Relaxed structures: Fddd Ag2SO4(001) on P-3m1 HfSe2(0001)

3 cells of Ag2SO4(001) on 7 of HfSe2(0001), with [310] along [5-4-10]; the film is strained by −0.7% and −2.2% in the plane and +1.8% along its normal. The learned potential PET-MAD placed the film on the substrate, for up to three pairs of terminations. DFT then relaxed up to 6 Å on each side of the interface, with the rest of the substrate held and the rest of the film rigid, and the same atoms of each slab alone.

The strained slab of Fddd Ag2SO4(001) alone (36 Ag, 72 O and 18 S atoms), relaxed in r2SCAN+rVV10:
126
Lattice="-1.8774 9.7552 0 -7.5095 -6.5034 0 0 0 32" pbc="T T F"
O -8.026 3.078 6.953
O -7.593 -2.676 7.075
O -5.613 2.806 7.1
O -2.511 4.069 7.181
O -4.465 -1.705 7.344
O -2.63 -0.113 7.428
O -4.063 7.26 7.444
Ag -5.692 -3.69 7.918
S -3.12 -1.429 7.924
Ag -0.459 0.768 7.925
S -6.872 2.896 7.859
Ag -3.711 1.828 8.008
S -1.264 3.971 7.958
Ag -4.548 5.049 7.971
Ag -6.226 -0.452 8.095
Ag -1.867 7.424 8.109
O -7.093 1.651 8.675
O -6.775 4.07 8.804
O -1.073 5.194 8.808
O -1.365 2.756 8.852
O -3.178 -1.428 9.397
O -5.962 -3.071 10.288
O -0.352 0.241 10.303
O -4.378 2.251 10.305
O -3.915 4.63 10.294
O -5.91 -0.655 10.485
O -2.283 7.577 10.479
Ag -3.479 0.272 11.116
Ag -4.717 6.639 11.111
S -5.918 -1.932 11.247
Ag -6.691 1.438 11.163
Ag -0.864 2.425 11.171
S -4.15 3.447 11.174
Ag -7.399 4.531 11.165
Ag -1.575 5.428 11.175
S -2.28 8.847 11.25
O -2.958 3.25 12.033
O -5.349 3.65 12.02
O -7.124 -2 12.121
O -4.699 -2.014 12.085
O -1.623 -0.832 12.086
O -8.583 2.404 12.125
O -5.73 -4.854 13.549
O -3.853 0.566 13.549
O -6.247 0.909 13.542
O -0.615 1.993 13.542
O -1.976 5.986 13.549
O -4.37 6.328 13.542
S -6.93 -4.684 14.404
Ag -4.479 -2.581 14.437
Ag -7.504 -1.375 14.445
Ag -1.872 -0.291 14.445
S -5.053 0.736 14.404
Ag -8.233 1.754 14.437
Ag -2.601 2.838 14.437
Ag -5.627 4.045 14.445
S -3.176 6.155 14.404
O -7.128 -5.886 15.26
O -6.737 -3.486 15.267
O -5.251 -0.466 15.26
O -4.86 1.933 15.267
O -3.373 4.954 15.26
O -2.982 7.353 15.267
O -3.925 -2.943 16.777
O -8.067 -1.006 16.782
O -2.435 0.078 16.782
O -7.68 1.392 16.777
O -2.048 2.476 16.777
O -6.19 4.413 16.782
Ag -7.297 -3.115 17.605
Ag -4.685 -0.832 17.601
S -7.87 0.195 17.64
S -2.238 1.279 17.64
Ag -5.419 2.304 17.605
Ag -8.44 3.503 17.601
Ag -2.808 4.587 17.601
S -5.993 5.614 17.64
Ag -3.542 7.724 17.605
O -5.31 -3.97 18.502
O -6.67 0.025 18.494
O -1.037 1.109 18.494
O -3.433 1.45 18.502
O -4.792 5.445 18.494
O -1.555 6.869 18.502
O -7.608 -2.686 19.973
O -1.976 -1.602 19.973
O -4.37 -1.259 19.966
O -5.73 2.734 19.973
O -8.124 3.076 19.966
O -2.492 4.16 19.966
S -3.175 -1.431 20.827
S -6.93 2.905 20.827
S -1.298 3.989 20.827
Ag -6.315 -0.428 20.946
Ag -0.683 0.656 20.946
Ag -4.437 4.992 20.946
Ag -5.673 -3.518 20.96
Ag -3.796 1.901 20.96
Ag -1.918 7.321 20.96
O -3.373 -2.632 21.684
O -2.982 -0.23 21.686
O -7.127 1.704 21.684
O -1.495 2.788 21.684
O -6.737 4.106 21.686
O -1.105 5.19 21.686
O -5.755 -0.775 23.347
O -0.123 0.309 23.347
O -3.878 4.644 23.347
O -6.215 -3.187 23.37
O -4.338 2.233 23.37
O -2.461 7.652 23.37
Ag -3.429 0.139 24.075
Ag -6.649 1.319 24.066
Ag -1.017 2.403 24.066
Ag -7.184 4.475 24.075
Ag -1.552 5.559 24.075
Ag -4.771 6.739 24.066
S -5.979 -1.973 24.233
S -4.101 3.446 24.233
S -2.224 8.866 24.233
O -4.774 -2.179 25.061
O -7.172 -1.753 25.075
O -1.54 -0.669 25.075
O -8.528 2.156 25.061
O -2.896 3.24 25.061
O -5.294 3.666 25.075
